Relaxed structures: Fm-3m PtIn2(110) on Fm-3m SrSe(100)

2 cells of PtIn2(110) on 3 of SrSe(100), with [1-10] along [011]; the film is strained by +3.8% and −2.1% in the plane and −0.8% along its normal. The learned potential PET-MAD placed the film on the substrate, for up to three pairs of terminations. DFT then relaxed up to 6 Å on each side of the interface, with the rest of the substrate held and the rest of the film rigid, and the same atoms of each slab alone.

The interface (24 In, 12 Pt, 18 Se and 18 Sr atoms), relaxed in r2SCAN+rVV10:
72
Lattice="4.4203 0 0 0 13.2608 0 0 0 43.2" pbc="T T F"
Se 0.001 0.004 6.763
Sr 2.212 2.214 6.845
Se 0.001 4.425 6.763
Sr 2.212 6.634 6.845
Se 0.001 8.845 6.763
Sr 2.212 11.054 6.845
Sr 0.005 0.005 9.882
Se 2.211 2.214 9.908
Sr 0.005 4.425 9.882
Se 2.211 6.634 9.908
Sr 0.005 8.845 9.882
Se 2.211 11.054 9.908
Se 0 0 13.018
Sr 2.21 2.21 13.018
Se 0 4.42 13.018
Sr 2.21 6.63 13.018
Se 0 8.841 13.018
Sr 2.21 11.051 13.018
Sr 0 0 16.144
Se 2.21 2.21 16.144
Sr 0 4.42 16.144
Se 2.21 6.63 16.144
Sr 0 8.841 16.144
Se 2.21 11.051 16.144
Sr 2.211 2.224 19.229
Sr 2.211 6.621 19.23
Se 0 0.001 19.288
Se 0.001 4.423 19.259
Se 0 8.844 19.289
Sr 2.211 11.053 19.3
Se 2.211 2.3 22.286
Se 2.211 6.548 22.29
Sr 0.001 0.057 22.435
Sr 0.001 4.423 22.407
Sr 0.001 8.794 22.435
Se 2.211 11.055 22.492
In 2.213 2.625 25.201
In 2.213 6.255 25.2
In 2.213 9.476 25.347
In 2.213 12.667 25.35
Pt 0.003 1.018 25.421
Pt 0.003 7.862 25.423
Pt 2.213 4.44 27.317
In 0.003 2.786 27.494
In 0.003 6.092 27.495
In 0.003 9.443 27.628
Pt 2.213 11.071 27.58
In 0.003 12.7 27.629
Pt 0.003 1.183 29.738
In 2.213 2.863 29.689
In 2.213 6.017 29.69
Pt 0.003 7.698 29.736
In 2.213 9.39 29.788
In 2.213 12.751 29.788
In 0.004 2.77 31.976
Pt 2.213 4.44 31.975
In 0.002 6.109 31.974
In 0.004 9.4 31.976
Pt 2.213 11.07 31.975
In 0.002 12.74 31.974
In 2.213 2.773 34.179
In 2.215 6.1 34.184
In 2.213 9.404 34.179
In 2.215 12.73 34.184
Pt 0.003 1.119 34.251
Pt 0.003 7.75 34.251
Pt 2.212 4.434 36.326
Pt 2.212 11.064 36.326
In 0.002 2.846 36.442
In 0.002 6.019 36.443
In 0.002 9.477 36.442
In 0.002 12.649 36.443

The strained slab of Fm-3m PtIn2(110) alone (24 In and 12 Pt atoms), relaxed in r2SCAN+rVV10:
36
Lattice="4.4203 0 0 0 13.2608 0 0 0 25.6" pbc="T T F"
In 2.214 2.759 7.144
In 2.214 6.124 7.143
In 2.214 9.386 7.146
In 2.214 12.758 7.145
Pt 0.003 1.128 7.307
Pt 0.003 7.756 7.306
Pt 2.214 4.442 9.393
Pt 2.214 11.073 9.39
In 0.003 2.764 9.46
In 0.003 6.121 9.461
In 0.003 9.395 9.459
In 0.003 12.751 9.46
Pt 0.003 1.128 11.683
In 2.214 2.811 11.667
In 2.213 6.075 11.666
Pt 0.003 7.759 11.683
In 2.214 9.442 11.666
In 2.213 12.704 11.665
In 0.004 2.773 13.912
Pt 2.214 4.443 13.911
In 0.003 6.113 13.91
In 0.004 9.403 13.912
Pt 2.214 11.073 13.911
In 0.003 12.743 13.91
In 2.213 2.776 16.114
In 2.215 6.103 16.12
In 2.213 9.407 16.114
In 2.215 12.733 16.12
Pt 0.004 1.122 16.186
Pt 0.004 7.753 16.186
Pt 2.212 4.437 18.261
Pt 2.212 11.068 18.261
In 0.002 2.849 18.378
In 0.002 6.022 18.379
In 0.002 9.48 18.378
In 0.002 12.652 18.379
